Computed properties of BaSrLa2I10 (C2)

BaSrLa2I10 was modelled from BaLaF5 (C2/c; itself a constructed crystal) by replacing F by I, then replacing 50% of the Ba by Sr in an ordered pattern.

Method
Structure relaxed by r2SCAN in our DFT code. Also run on that structure: the hybrid HSE06 (our DFT code). Relaxed separately: PBEsol (our DFT code).

Computing times, on virtual CPUs of a shared AMD EPYC server
Method | k-points | One run
r2SCAN (our DFT code) | 4×4×3 | 2 min on 2 CPUs
PBEsol (our DFT code) | 4×4×3 | 2.2 min on 1 CPU
r2SCAN+D3(BJ) (our DFT code) | 4×4×3 | 55 s on 2 CPUs
B3LYP (VASP) | 2×2×2 | not given
HSE06 (our DFT code) | 2×2×2 | 71 s on 2 CPUs
One run is the wall time to compute the 14-atom cell from scratch, at fixed geometry with those k-points, plus any analysis of its bands, orbitals and charges, which differs between methods.

A machine-learned potential finds that this structure, once disturbed, distorts and gains at least 22 meV per atom. Spin-orbit coupling is left out of the properties listed below, though the crystal holds I. The formation energy's elemental references include the I2 molecule.

Structure
data_BaSrLa2I10
_symmetry_space_group_name_H-M 'C2'
_symmetry_Int_Tables_number 5
_cell_length_a 6.441
_cell_length_b 22.159
_cell_length_c 7.958
_cell_angle_alpha 90
_cell_angle_beta 94.49
_cell_angle_gamma 90
loop_
_atom_site_label
_atom_site_fract_x
_atom_site_fract_y
_atom_site_fract_z
I1 0 0.8696 0.5
I2 0 0.1314 0
I3 0.0029 0.3032 0.2466
I4 0.0042 0.6941 0.2607
I5 0.2544 0.964 0.1445
I6 0.2506 0.0374 0.6424
Sr1 0 0.1754 0.5
Ba1 0 0.8252 0
La1 0 0.4209 0.5
La2 0 0.5801 0

Stability
At 0 K, r2SCAN finds it unstable, with imaginary vibration at the zone centre (down to 37i cm⁻¹).

Properties
Property | Method and value
Band gap (eV) | r2SCAN gives 2.61, HSE06 gives 3.23, PBEsol gives 2.13
Formation energy (eV/atom) | r2SCAN gives −1.992, PBEsol gives −1.814
Volume per atom (Å³) | r2SCAN gives 40.44, PBEsol gives 37.86
Harmonic-mean electron mass (m_e) | PBEsol gives 1.062
Harmonic-mean hole mass (m_e) | r2SCAN gives 0.69, PBEsol gives 0.59

In r2SCAN the valence edge is mainly I p.